Relaxed structures from a DFT study of HBr adsorbed on Mo(110) precovered with 8.0 N per nm²

They can include metastable forms and reference structures, such as a clean host or a free molecule. Learned potentials proposed many of the starting structures, and made any amorphous part.

A slab (BrHMo64N9), relaxed in rev-vdW-DF2 with the first 32 atoms held:
75
Lattice="10.9074 0 0 -3.6358 10.2836 0 0 0 22.5" pbc="T T F"
Mo 0 0 6
Mo 2.727 0 6
Mo 5.454 0 6
Mo 8.181 0 6
Mo -0.909 2.571 6
Mo 1.818 2.571 6
Mo 4.545 2.571 6
Mo 7.272 2.571 6
Mo -1.818 5.142 6
Mo 0.909 5.142 6
Mo 3.636 5.142 6
Mo 6.363 5.142 6
Mo -2.727 7.713 6
Mo 0 7.713 6
Mo 2.727 7.713 6
Mo 5.454 7.713 6
Mo 0.909 1.285 8.226
Mo 3.636 1.285 8.226
Mo 6.363 1.285 8.226
Mo 9.089 1.285 8.226
Mo 0 3.856 8.226
Mo 2.727 3.856 8.226
Mo 5.454 3.856 8.226
Mo 8.181 3.856 8.226
Mo -0.909 6.427 8.226
Mo 1.818 6.427 8.226
Mo 4.545 6.427 8.226
Mo 7.272 6.427 8.226
Mo -1.818 8.998 8.226
Mo 0.909 8.998 8.226
Mo 3.636 8.998 8.226
Mo 6.363 8.998 8.226
Mo 0.01 0.005 10.394
Mo 5.46 0.004 10.449
Mo 7.301 2.528 10.439
Mo 1.792 2.615 10.427
Mo 3.632 5.138 10.445
Mo 9.08 5.134 10.393
Mo -0.004 7.742 10.438
Mo 2.727 7.714 10.447
Mo 5.46 7.685 10.442
Mo 2.724 0.007 10.498
Mo 8.207 0.003 10.46
Mo 4.548 2.572 10.466
Mo 0.886 5.137 10.458
Mo 6.362 5.133 10.496
Mo 8.179 7.712 10.532
Mo 9.995 2.575 10.559
Mo 3.607 1.356 12.548
Mo 5.48 3.782 12.551
Mo 1.804 6.477 12.605
Mo 3.65 8.95 12.608
Mo 9.264 0.992 12.735
Mo 1.016 1.605 12.728
Mo -0.168 4.138 12.727
Mo 7.422 6.186 12.706
Mo -0.796 6.738 12.69
Mo 6.254 8.69 12.709
Mo -1.975 9.248 12.728
Mo 6.374 1.173 12.847
Mo 8.064 3.519 12.755
Mo 2.707 3.96 12.838
Mo 4.53 6.336 12.815
Mo 0.917 9.09 12.825
N 9.074 5.152 13.336
N -3.618 10.274 13.39
N 2.739 7.703 13.743
N 4.878 0.503 13.833
N 7.915 1.893 13.822
N 1.178 3.218 13.811
N 4.192 4.654 13.821
N 6.07 7.09 13.812
N -0.621 8.324 13.797
H 6.279 5.666 15.576
Br 6.787 4.406 16.076

A slab (BrHMo64N9), relaxed in rev-vdW-DF2 with the first 32 atoms held:
75
Lattice="10.9074 0 0 -3.6358 10.2836 0 0 0 22.5" pbc="T T F"
Mo 0 0 6
Mo 2.727 0 6
Mo 5.454 0 6
Mo 8.181 0 6
Mo -0.909 2.571 6
Mo 1.818 2.571 6
Mo 4.545 2.571 6
Mo 7.272 2.571 6
Mo -1.818 5.142 6
Mo 0.909 5.142 6
Mo 3.636 5.142 6
Mo 6.363 5.142 6
Mo -2.727 7.713 6
Mo 0 7.713 6
Mo 2.727 7.713 6
Mo 5.454 7.713 6
Mo 0.909 1.285 8.226
Mo 3.636 1.285 8.226
Mo 6.363 1.285 8.226
Mo 9.089 1.285 8.226
Mo 0 3.856 8.226
Mo 2.727 3.856 8.226
Mo 5.454 3.856 8.226
Mo 8.181 3.856 8.226
Mo -0.909 6.427 8.226
Mo 1.818 6.427 8.226
Mo 4.545 6.427 8.226
Mo 7.272 6.427 8.226
Mo -1.818 8.998 8.226
Mo 0.909 8.998 8.226
Mo 3.636 8.998 8.226
Mo 6.363 8.998 8.226
Mo 0.01 -0.001 10.39
Mo 7.3 2.528 10.43
Mo 1.792 2.615 10.428
Mo 3.63 5.138 10.448
Mo 9.079 5.139 10.394
Mo -0.005 7.741 10.44
Mo 5.458 7.686 10.447
Mo 2.726 0.007 10.497
Mo 5.461 0.003 10.45
Mo 8.202 0.002 10.464
Mo 4.545 2.571 10.462
Mo 0.881 5.134 10.454
Mo 6.366 5.135 10.496
Mo 2.728 7.715 10.452
Mo 8.179 7.715 10.536
Mo 9.997 2.57 10.552
Mo 3.607 1.357 12.546
Mo 5.484 3.789 12.545
Mo 1.797 6.466 12.597
Mo 3.652 8.954 12.635
Mo 9.262 1.02 12.706
Mo 1.024 1.62 12.729
Mo 8.069 3.534 12.738
Mo -0.174 4.144 12.731
Mo 7.425 6.172 12.729
Mo -0.807 6.734 12.7
Mo 6.254 8.692 12.706
Mo -1.968 9.256 12.725
Mo 6.372 1.185 12.83
Mo 2.715 3.961 12.846
Mo 4.53 6.339 12.825
Mo 0.918 9.088 12.826
N 0.014 0.006 13.35
N 9.072 5.146 13.386
N 2.727 7.675 13.736
N 4.888 0.503 13.825
N 7.907 1.919 13.826
N 1.18 3.229 13.816
N 4.211 4.64 13.83
N 6.076 7.096 13.798
N -0.622 8.326 13.797
H 8.013 0.727 15.523
Br 4.545 9.676 16.071

A slab (BrHMo64N9), relaxed in rev-vdW-DF2 with the first 32 atoms held:
75
Lattice="10.9074 0 0 -3.6358 10.2836 0 0 0 22.5" pbc="T T F"
Mo 0 0 6
Mo 2.727 0 6
Mo 5.454 0 6
Mo 8.181 0 6
Mo -0.909 2.571 6
Mo 1.818 2.571 6
Mo 4.545 2.571 6
Mo 7.272 2.571 6
Mo -1.818 5.142 6
Mo 0.909 5.142 6
Mo 3.636 5.142 6
Mo 6.363 5.142 6
Mo -2.727 7.713 6
Mo 0 7.713 6
Mo 2.727 7.713 6
Mo 5.454 7.713 6
Mo 0.909 1.285 8.226
Mo 3.636 1.285 8.226
Mo 6.363 1.285 8.226
Mo 9.089 1.285 8.226
Mo 0 3.856 8.226
Mo 2.727 3.856 8.226
Mo 5.454 3.856 8.226
Mo 8.181 3.856 8.226
Mo -0.909 6.427 8.226
Mo 1.818 6.427 8.226
Mo 4.545 6.427 8.226
Mo 7.272 6.427 8.226
Mo -1.818 8.998 8.226
Mo 0.909 8.998 8.226
Mo 3.636 8.998 8.226
Mo 6.363 8.998 8.226
Mo 0.011 0.005 10.395
Mo 5.458 0.003 10.447
Mo 7.297 2.528 10.426
Mo 1.792 2.615 10.433
Mo 3.629 5.137 10.448
Mo 9.078 5.139 10.393
Mo -0.005 7.742 10.438
Mo 2.727 7.712 10.447
Mo 5.459 7.685 10.44
Mo 2.726 0.009 10.502
Mo 8.205 0.005 10.46
Mo 4.542 2.568 10.468
Mo 0.883 5.138 10.458
Mo 6.364 5.135 10.498
Mo -2.725 7.715 10.535
Mo -0.908 2.569 10.554
Mo 5.482 3.784 12.548
Mo 3.612 1.355 12.56
Mo 1.802 6.474 12.607
Mo 3.651 8.949 12.606
Mo 9.26 1.002 12.731
Mo 1.021 1.614 12.725
Mo 8.071 3.533 12.728
Mo -0.173 4.141 12.734
Mo 7.426 6.174 12.729
Mo -0.803 6.728 12.698
Mo 6.254 8.691 12.698
Mo -1.971 9.247 12.725
Mo 6.384 1.181 12.838
Mo 2.714 3.967 12.838
Mo 4.537 6.336 12.823
Mo 0.917 9.088 12.826
N 9.073 5.144 13.384
N -3.619 10.28 13.364
N 2.706 7.728 13.74
N 4.908 0.483 13.825
N 7.913 1.923 13.813
N 1.175 3.235 13.826
N 4.204 4.638 13.829
N 6.073 7.1 13.798
N -0.62 8.318 13.796
H 1.717 2.351 15.603
Br 2.397 1.21 16.186

A slab (BrHMo64N9), relaxed in rev-vdW-DF2 with the first 32 atoms held:
75
Lattice="10.9074 0 0 -3.6358 10.2836 0 0 0 22.5" pbc="T T F"
Mo 0 0 6
Mo 2.727 0 6
Mo 5.454 0 6
Mo 8.181 0 6
Mo -0.909 2.571 6
Mo 1.818 2.571 6
Mo 4.545 2.571 6
Mo 7.272 2.571 6
Mo -1.818 5.142 6
Mo 0.909 5.142 6
Mo 3.636 5.142 6
Mo 6.363 5.142 6
Mo -2.727 7.713 6
Mo 0 7.713 6
Mo 2.727 7.713 6
Mo 5.454 7.713 6
Mo 0.909 1.285 8.226
Mo 3.636 1.285 8.226
Mo 6.363 1.285 8.226
Mo 9.089 1.285 8.226
Mo 0 3.856 8.226
Mo 2.727 3.856 8.226
Mo 5.454 3.856 8.226
Mo 8.181 3.856 8.226
Mo -0.909 6.427 8.226
Mo 1.818 6.427 8.226
Mo 4.545 6.427 8.226
Mo 7.272 6.427 8.226
Mo -1.818 8.998 8.226
Mo 0.909 8.998 8.226
Mo 3.636 8.998 8.226
Mo 6.363 8.998 8.226
Mo 0.011 0.005 10.393
Mo 5.458 0.004 10.447
Mo 7.296 2.528 10.426
Mo 1.794 2.614 10.432
Mo 3.63 5.137 10.447
Mo 9.077 5.138 10.392
Mo -0.006 7.741 10.436
Mo 2.727 7.712 10.446
Mo 5.459 7.684 10.441
Mo 2.727 0.011 10.508
Mo 8.206 0.005 10.46
Mo 4.54 2.567 10.472
Mo 0.882 5.138 10.457
Mo 6.364 5.134 10.499
Mo -2.725 7.717 10.534
Mo -0.908 2.569 10.553
Mo 3.619 1.352 12.574
Mo 5.479 3.781 12.552
Mo 1.801 6.473 12.604
Mo 3.652 8.946 12.606
Mo 9.264 1.001 12.733
Mo 1.019 1.613 12.724
Mo 8.069 3.535 12.729
Mo -0.178 4.144 12.727
Mo 7.423 6.175 12.729
Mo -0.806 6.728 12.696
Mo 6.256 8.695 12.698
Mo -1.974 9.246 12.726
Mo 6.39 1.179 12.835
Mo 2.71 3.967 12.839
Mo 4.535 6.337 12.822
Mo 0.919 9.081 12.822
N 9.069 5.147 13.387
N -3.615 10.28 13.383
N 2.718 7.717 13.74
N 4.931 0.46 13.833
N 7.915 1.923 13.813
N 1.167 3.235 13.808
N 4.205 4.642 13.828
N 6.072 7.104 13.798
N -0.619 8.317 13.795
Br 2.931 1.324 15.961
H 1.785 2.103 16.346
